Relaxed point defects in Tl4UY7Cl28 (P1)

Each is one defect in a periodic cell, named by the atoms that it adds and removes. Nearby atoms may have rearranged, and its site needn't be the most stable one. Unless it was free, the lattice is the bulk crystal's, which may come from another functional.

One Cl vacancy (Cl55Tl8U2Y14, net moment 1 μB), relaxed in r2SCAN+rVV10:
79
Lattice="-13.7595 -0.0075 0.0654 6.253 0.0146 12.3636 -20.6326 12.6772 0.1086" pbc="T T T"
Tl -15.614 3.963 0.599
Tl -8.427 3.339 0.788
Cl -12.188 4.115 1.218
Cl -4.001 0.8 1.281
Cl -14.409 1.07 1.331
Cl -18.91 4.11 1.253
Cl -10.551 1 1.379
Cl -20.397 7.217 1.642
Cl -13.516 7.305 1.615
Cl -16.849 6.751 1.722
Cl -23.723 6.633 1.76
Cl -24.291 10.012 2.25
Cl -17.394 10.089 2.24
Cl -20.905 10.491 2.234
Cl -27.769 10.655 2.29
Y -22.841 12.185 2.974
U -12.519 2.095 3.103
U -5.649 2.101 3.076
Y -29.723 12.21 3.149
Y -22.305 8.392 3.202
Y -15.398 8.48 3.187
Y -11.989 5.941 3.335
Y -18.854 5.961 3.386
Cl -7.126 4.321 3.932
Cl -14.007 4.288 4.016
Cl -10.589 3.815 4.239
Cl -17.474 3.817 4.283
Cl -4.127 0.298 4.588
Cl -0.73 0.862 4.622
Cl -11.068 0.297 4.67
Cl -7.598 0.933 4.684
Cl -10.288 7.334 4.894
Cl -17.152 7.372 4.915
Cl -20.483 7.496 4.947
Cl -13.607 7.51 4.904
Cl -22.551 10.36 5.079
Cl -15.657 10.383 5.109
Tl -25.804 10.127 5.798
Tl -19.021 10.128 5.803
Tl -2.34 2.495 6.88
Tl -9.235 2.525 6.973
Cl -5.618 2.314 7.416
Cl -12.527 2.296 7.519
Cl -14.44 5.201 7.648
Cl -7.56 5.227 7.596
Cl -17.76 5.344 7.647
Cl -10.895 5.334 7.646
Cl -27.718 11.928 7.866
Cl -20.838 11.947 7.884
Cl -24.17 12.243 7.922
Cl -17.297 12.262 7.917
Cl -21.101 8.602 8.433
Cl -14.215 8.58 8.406
Cl -17.613 8.846 8.426
Cl -10.739 8.865 8.39
Y -9.163 6.792 9.128
Y -16.04 6.76 9.189
Y -5.731 4.272 9.322
Y -12.641 4.266 9.395
Y -22.627 10.607 9.424
Y -15.735 10.592 9.363
Y -5.465 0.446 9.5
Y 1.426 0.435 9.534
Cl -3.87 2.497 10.238
Cl -7.268 2.273 10.294
Cl -10.747 2.513 10.317
Cl -0.369 2.255 10.376
Cl -4.181 5.892 10.807
Cl -14.395 5.606 10.931
Cl -7.511 5.64 10.867
Cl -11.056 5.912 10.852
Cl -17.505 11.62 11.107
Cl -13.951 11.579 11.089
Cl -24.407 11.657 11.135
Cl -9.035 8.652 11.218
Cl -20.841 11.575 11.174
Cl -15.894 8.64 11.256
Tl -19.196 8.762 11.796
Tl -12.392 8.804 11.802
